Relaxed structures from a DFT study of an As vacancy near the interface of Al2O3 on cation-terminated In0.5Ga0.5As(001)

They can include metastable forms and reference structures, such as a clean host or a free molecule. Learned potentials proposed many of the starting structures, and made any amorphous part.

A periodic cell (Al116As95Ga56H4In56O196, charge +2, net moment 1 μB), relaxed in HSE06:
523
Lattice="11.849 11.7451 0 -11.849 11.7451 0 0.4268 0.5867 31.418" pbc="T T T"
In -5.332 5.645 0.022
In 0.483 11.865 0.037
In -5.323 17.38 0.005
Ga -2.761 3.138 0.077
O -3.991 10.587 0.116
O 7.867 10.597 0.11
In -11.348 11.862 0.056
Ga -2.741 14.895 0.075
Ga 2.663 3.313 0.218
Ga 2.666 15.059 0.217
In -0.426 6.611 0.267
In -0.399 18.371 0.256
In -5.711 11.8 0.442
In 6.143 11.809 0.444
Ga -8.909 9.18 0.844
Ga 2.919 9.179 0.832
Ga -2.888 9.275 0.823
Ga 8.98 9.291 0.805
As 4.393 4.767 1.507
As 4.403 16.49 1.518
As -4.194 13.555 1.639
As -1.572 16.478 1.649
As -1.594 4.724 1.655
As 7.534 7.489 1.715
As 7.656 13.55 1.653
As -4.315 7.485 1.778
As 1.548 7.483 1.821
As -10.146 13.422 1.831
As 1.701 13.401 1.812
As 1.568 19.227 1.824
As -1.309 10.784 1.875
As 10.559 10.787 1.864
As -7.399 10.643 2.021
As 4.434 10.637 2.001
In -5.916 15.012 3.017
In 0.047 3.224 3.096
In 0.096 14.991 3.069
In 5.947 15.014 3.064
Ga 3.108 6.1 3.186
Ga -2.844 12.118 3.202
Ga 9.034 12.114 3.216
Ga 3.138 17.846 3.178
Ga -2.922 17.891 3.195
Ga -2.953 6.082 3.253
In -5.822 9.009 3.318
In 6.014 8.978 3.264
In 0.081 9.126 3.298
In 0.108 20.884 3.289
Ga -8.825 12.097 3.401
Ga 3.024 12.096 3.399
As 1.674 4.651 4.615
As 7.649 10.539 4.617
As 1.72 16.384 4.621
As -4.36 16.459 4.619
As -1.522 1.847 4.705
As -4.31 4.621 4.692
As -7.481 7.609 4.738
As -1.545 7.6 4.681
As 4.346 7.618 4.72
As -4.202 10.623 4.721
As -7.382 13.614 4.715
As -1.499 13.569 4.691
As 4.489 13.55 4.71
As -1.518 19.347 4.671
As 1.685 10.545 4.789
As -10.146 10.555 4.798
Ga -2.635 15.329 5.857
In 0.092 6.133 6.111
Ga 8.982 9.097 6.131
In 6.059 11.996 6.122
In 0.162 17.915 6.082
In 0.049 0.321 6.151
Ga -2.909 3.224 6.191
Ga 3.004 3.248 6.157
In -5.853 6.126 6.156
In 5.98 6.19 6.174
Ga -8.799 9.085 6.224
Ga -2.901 9.056 6.16
Ga 3.043 9.093 6.236
In -5.902 12.04 6.166
In 0.099 12.083 6.181
Ga 3.083 14.978 6.15
As 1.677 1.751 7.63
As -1.503 4.687 7.619
As 4.396 4.686 7.607
As -4.25 7.597 7.63
As 1.675 7.579 7.633
As 7.599 7.644 7.613
As -1.5 10.543 7.605
As 4.45 10.564 7.634
As 10.328 10.562 7.613
As 1.733 13.495 7.629
As 7.607 13.464 7.645
As 4.414 16.426 7.648
As -1.465 16.469 7.636
As -7.416 10.56 7.691
As 1.679 19.354 7.661
In -5.899 14.875 9.014
In 0.07 3.205 9.104
Ga -2.858 6.138 9.098
Ga 3.046 6.135 9.124
In -5.846 9.027 9.113
In 0.094 9.043 9.114
In 6.009 9.089 9.121
Ga -8.841 12.013 9.114
Ga 3.081 12.012 9.111
Ga 8.975 12.007 9.114
In 0.121 14.928 9.076
In 6.015 14.946 9.101
Ga -2.893 17.923 9.073
Ga 3.046 17.872 9.109
In 0.041 20.822 9.086
Ga -2.598 11.659 9.45
As 1.677 10.542 10.549
As -4.23 16.344 10.458
As -4.231 4.685 10.559
As 1.665 4.685 10.565
As -1.495 7.579 10.59
As 4.435 7.575 10.57
As -10.214 10.537 10.556
As 7.615 10.535 10.582
As -7.437 13.451 10.566
As -1.479 13.48 10.591
As 4.421 13.492 10.576
As 10.347 13.469 10.583
As 1.651 16.437 10.569
As -1.517 19.329 10.574
As 4.415 19.312 10.59
As -4.278 10.44 10.675
Ga -2.857 3.227 12.028
Ga 3.036 3.231 12.011
In 6.051 6.089 12.023
Ga 3.02 9.033 11.994
Ga 8.955 9.035 12.041
In 6.053 12.047 12.036
Ga -2.886 14.965 12.039
Ga 3.033 14.97 12.009
Ga 2.995 20.785 11.984
In 0.106 6.133 12.101
Ga -2.861 8.966 12.118
In 0.124 11.972 12.105
In 11.924 11.998 12.08
In -5.812 12.053 12.074
In 0.084 17.893 12.086
In 6.047 17.874 12.082
As -7.458 10.499 13.373
As 4.405 10.51 13.366
As 1.66 1.803 13.482
As 4.429 4.649 13.485
As -1.519 10.481 13.518
As 10.312 10.483 13.502
As -4.223 13.544 13.514
As 1.66 13.562 13.5
As 7.628 13.552 13.497
As -1.493 16.386 13.535
As 4.413 16.399 13.494
As -4.205 19.287 13.544
As -1.481 4.642 13.552
As -4.208 7.543 13.621
As 1.674 7.637 13.56
As 1.658 19.384 13.555
Ga -8.775 12.014 14.779
Ga 3.084 12.011 14.779
In -5.862 9.136 14.907
In 5.995 9.116 14.875
Ga -2.85 12.026 14.922
Ga 8.986 12.03 14.906
Ga 3.067 6.117 14.95
In -5.88 14.945 15.025
In 5.975 14.942 15.009
Ga 3.052 17.864 14.95
In 0.094 3.218 15.1
Ga -2.814 6.043 15.106
In -0.021 8.991 15.084
In 0.078 14.968 15.103
Ga -2.831 17.806 15.075
In -0.041 20.746 15.066
As -10.256 10.706 16.226
As 1.604 10.708 16.232
As -4.4 10.762 16.318
As 7.444 10.751 16.301
As -7.328 13.216 16.345
As 4.522 13.224 16.342
As 4.513 7.565 16.381
As 4.502 19.31 16.386
As 1.772 4.699 16.492
As -1.472 13.343 16.498
As 10.376 13.34 16.486
As -4.205 16.288 16.534
As 7.639 16.279 16.542
As 1.757 16.45 16.495
As -1.446 7.439 16.691
As -1.456 19.185 16.674
Ga 2.912 9.056 17.421
Ga 2.901 20.802 17.419
Ga -3.083 9.11 17.506
Ga 8.761 9.11 17.498
Ga -8.765 14.653 17.647
Ga 3.08 14.656 17.643
In -5.429 6.449 17.807
In -5.427 18.193 17.809
In 0.419 0.508 18.023
In 0.425 12.25 18.03
Ga -2.976 14.565 18.019
Ga 8.875 14.558 18.014
O 1.541 8.006 18.16
O 1.531 19.753 18.161
In 0.516 6.193 18.316
In -5.75 12.139 18.307
In 6.098 12.133 18.297
In 0.502 17.942 18.319
O -4.464 8.165 18.391
O 7.387 8.163 18.393
O 1.63 2.13 18.59
O 1.627 13.877 18.59
O -3.991 13.239 18.936
O 7.857 13.231 18.929
O 4.348 15.085 18.948
H -2.2 3.707 19.024
O -7.498 15.082 18.952
H -2.204 15.465 19.024
O -9.006 10.02 19.091
O 2.847 10.018 19.093
O -3.077 10.161 19.119
O 8.773 10.161 19.113
O 3.392 6.024 19.519
O 3.391 17.771 19.517
Al 1.382 8.987 19.598
O -7.487 12.453 19.602
O 4.362 12.452 19.598
Al 1.378 20.735 19.598
O -6.091 10.268 19.67
O 5.761 10.268 19.669
O 0.748 4.629 19.764
Al 4.596 4.84 19.801
Al -4.604 9.3 19.762
O -0.311 9.35 19.847
Al 7.248 9.301 19.761
O 0.746 16.377 19.766
Al 4.595 16.587 19.798
O -5.764 17.579 19.79
O 6.083 17.582 19.788
O -0.315 21.095 19.848
O -0.184 11.777 19.942
O 11.667 11.775 19.937
Al 1.181 2.964 20.08
Al -1.633 10.643 20.134
Al 10.214 10.644 20.129
Al -7.783 10.795 20.149
Al 4.07 10.796 20.15
Al 1.18 14.711 20.08
O -0.027 6.964 20.463
O -0.034 18.709 20.462
Al -7.442 13.997 20.588
Al 4.408 13.997 20.583
O -0.352 2.506 20.822
Al -3.806 13.226 20.761
Al 8.043 13.224 20.755
O -0.354 14.253 20.82
O -5.543 13.957 20.905
O 6.307 13.957 20.898
Al 3.129 6.815 21.003
O 2.301 8.324 20.952
Al 3.128 18.562 21
O 2.298 20.07 20.95
O 2.632 2.939 21.093
O -2.247 12.236 21.119
O 9.603 12.236 21.113
O 2.632 14.684 21.092
Al 0.491 5.52 21.248
O -4.625 8.212 21.192
O 7.223 8.212 21.193
Al 0.489 17.267 21.25
Al -0.806 8.344 21.337
Al -0.81 20.091 21.337
Al -5.619 6.715 21.358
Al 6.23 6.715 21.359
O -2.227 9.532 21.403
O -7.064 15.771 21.382
O 4.786 15.771 21.379
O -2.233 21.28 21.401
O -3.247 14.847 21.499
O 8.603 14.845 21.495
Al -0.398 12.597 21.633
Al 11.455 12.593 21.626
O -8.627 10.627 21.795
O 3.224 10.627 21.796
Al -1.52 3.288 21.943
O -4.47 11.938 21.931
O 7.38 11.938 21.927
Al -1.52 15.036 21.942
Al -5.105 15.437 21.914
Al 6.745 15.435 21.907
O 2.153 5.665 21.993
O 4.585 6.931 21.985
O 2.152 17.413 21.992
O 4.584 18.678 21.983
O -0.854 4.912 22.23
O -7.508 12.943 22.175
O 4.343 12.942 22.171
O -0.857 16.659 22.234
O 6.969 17.185 22.349
Al 3.101 4.088 22.44
O -10.569 12.675 22.384
O 1.281 12.675 22.384
Al 3.101 15.834 22.438
O -4.884 17.187 22.354
O -1.917 7.391 22.467
Al -3.319 8.551 22.49
O 0.375 9.049 22.523
Al 2.191 9.255 22.468
O -1.92 19.14 22.466
Al -3.322 20.3 22.491
O 0.373 20.794 22.522
Al 2.189 21.001 22.467
Al -5.829 12.842 22.618
Al 6.022 12.841 22.615
Al -2.835 11.497 22.809
Al 9.017 11.498 22.805
Al -8.946 12.112 22.817
Al 2.905 12.114 22.815
O -0.951 11.438 23.019
O 10.901 11.438 23.011
O -0.807 14.064 23.246
O -0.806 2.325 23.252
O -5.287 14.444 23.361
O 6.564 14.444 23.355
Al -1.529 6.033 23.488
Al -1.535 17.783 23.489
O 1.641 3.751 23.611
O 2.918 8.103 23.628
O 1.637 15.498 23.606
O 2.917 19.85 23.627
O 4.19 4.764 23.696
O -3.265 9.962 23.659
O 8.586 9.965 23.659
O 4.189 16.51 23.693
Al 1.069 2.066 23.785
Al 3.843 6.567 23.801
O -4.216 7.688 23.828
O 7.633 7.694 23.83
Al -0.008 10.224 23.809
Al 1.073 13.811 23.785
Al 3.837 18.312 23.796
Al -0.008 21.97 23.807
Al -4.519 5.983 24.031
O -2.973 12.91 23.958
O 8.881 12.909 23.955
Al -4.534 17.737 24.039
O 1.825 10.332 24.058
O 1.824 22.077 24.058
O -2.856 5.177 24.239
O -2.864 16.931 24.241
O -0.06 6.363 24.44
O -5.642 12.214 24.384
O 6.211 12.215 24.382
O -9.021 13.033 24.357
O 2.83 13.038 24.354
O -0.064 18.112 24.438
Al -4.478 13.525 24.602
Al 7.376 13.526 24.594
Al 1.221 5.112 24.728
O 5.308 6.814 24.742
Al 1.216 16.86 24.721
O 5.298 18.556 24.745
Al -1.505 13.435 24.903
Al 10.343 13.438 24.908
Al -3.643 8.944 25.089
Al 8.207 8.948 25.09
Al 2.434 8.982 25.086
Al 2.432 20.726 25.087
O 0.272 1.47 25.235
O -0.791 9.561 25.235
O 0.272 13.215 25.232
Al -6.781 16.421 25.242
Al 5.068 16.44 25.242
O -5.018 16.54 25.243
O 6.833 16.545 25.241
O 2.662 17.69 25.248
O -0.792 21.31 25.233
O 2.667 5.944 25.254
O -5.465 9.553 25.397
O 6.386 9.558 25.402
O -2.345 7.571 25.546
O -2.345 19.319 25.548
Al -3.283 4.151 25.716
Al -0.414 7.775 25.697
Al -3.283 15.896 25.71
Al -0.416 19.524 25.697
O -1.582 3.369 25.794
O -1.584 15.113 25.783
Al -6.426 8.166 25.891
Al 5.427 8.169 25.894
Al -5.739 11.235 25.86
Al 6.114 11.241 25.863
Al -8.127 13.225 25.879
Al 3.725 13.235 25.877
O -7.202 14.793 25.967
O 4.643 14.807 25.966
O -3.984 14.273 26.066
O 7.867 14.273 26.057
O 1.279 8.318 26.205
O 3.758 8.773 26.208
O 1.277 20.067 26.208
O 3.756 20.514 26.21
O 1.063 4.32 26.313
O -2.066 12.255 26.283
O 9.783 12.259 26.287
O 1.059 16.068 26.307
O -7.238 11.831 26.547
O 4.616 11.843 26.546
O -3.223 9.707 26.684
O 8.628 9.709 26.685
Al -1.53 10.514 26.69
Al 10.319 10.517 26.689
Al 0.768 1.065 26.837
Al 0.767 12.811 26.836
O 4.561 5.373 26.911
O 4.554 17.13 26.912
Al 2.647 5.12 27.017
Al -2.445 6.663 27.05
Al 2.644 16.868 27.01
O -0.684 18.328 27.048
Al -2.447 18.409 27.049
Al -0.398 3.679 27.092
O -0.683 6.583 27.051
O -5.258 7.489 27.091
O 6.599 7.483 27.085
O 0.274 11.193 27.058
O -9.427 13.248 27.121
O 2.422 13.25 27.116
Al -0.401 15.425 27.083
O 0.277 22.938 27.058
O -4.872 12.064 27.212
O 6.981 12.065 27.219
O -3.108 5.06 27.255
O -3.098 16.799 27.253
Al -3.359 13.034 27.365
Al 8.49 13.047 27.373
Al 2.628 8.11 27.585
Al 2.63 19.856 27.588
Al -6.971 15.426 27.73
Al 4.872 15.437 27.73
O -0.263 2.085 27.88
O -0.265 13.834 27.873
O 1.949 6.468 27.983
Al -4.188 8.847 28.023
Al 7.665 8.848 28.024
O 1.95 18.214 27.979
Al 5.624 6.344 28.121
Al 5.616 18.098 28.131
O 3.127 3.827 28.21
O -0.999 9.471 28.211
O 3.12 15.575 28.206
O -0.994 21.212 28.205
Al -6.414 12.138 28.344
Al 5.437 12.152 28.345
Al 0.29 6.221 28.442
O 4.193 7.58 28.395
Al 0.291 17.965 28.435
O 4.191 19.332 28.41
O -2.959 7.476 28.461
O -5.747 9.726 28.455
O 6.107 9.712 28.458
O -6.915 13.862 28.475
O 4.932 13.872 28.475
O -3.014 14.425 28.537
O 8.791 14.436 28.537
O -5.556 16.37 28.473
O 6.278 16.385 28.48
O -2.958 19.219 28.464
Al 0.387 10.436 28.61
Al 0.395 22.173 28.607
O -0.076 4.512 28.687
O 1.984 9.548 28.674
Al -8.745 13.719 28.749
Al 3.103 13.722 28.743
Al -3.815 15.973 28.711
Al 8.018 15.987 28.718
O -0.076 16.257 28.681
O 1.989 21.289 28.684
O -2.604 12.07 28.829
O 9.256 12.08 28.836
O -8.113 11.922 29.141
O 3.738 11.926 29.137
Al 10.603 13.149 29.23
Al -1.281 13.177 29.214
Al -1.832 8.486 29.448
Al -6.626 8.584 29.425
Al 5.217 8.574 29.42
Al -1.827 20.232 29.444
O -3.38 9.513 29.509
O 8.48 9.52 29.505
O -0.38 7.201 29.678
Al 3.051 10.493 29.74
O -0.084 11.792 29.715
O -0.376 18.942 29.674
O -0.061 23.523 29.721
O -5.655 7.126 29.761
O 6.186 7.112 29.753
Al -8.796 10.491 29.751
Al -3.779 11.163 29.763
Al 8.074 11.17 29.76
O -5.323 12.052 29.83
O 6.525 12.051 29.83
O 1.748 2.147 29.926
O 1.748 13.893 29.919
Al 0.649 3.543 30.012
Al 0.655 15.291 30.004
O -3.534 4.766 30.446
O -3.524 16.498 30.439
O -0.949 2.687 30.563
O -7.64 9.403 30.581
O 4.194 9.393 30.571
O -0.947 14.441 30.563
H -7.685 15.014 30.692
H 4.164 15.014 30.688
O 1.49 4.646 31.079
O 1.492 16.393 31.075
O -1.399 8.795 31.184
O -9.674 10.796 31.245
O 2.156 10.795 31.227
O -1.378 20.548 31.174
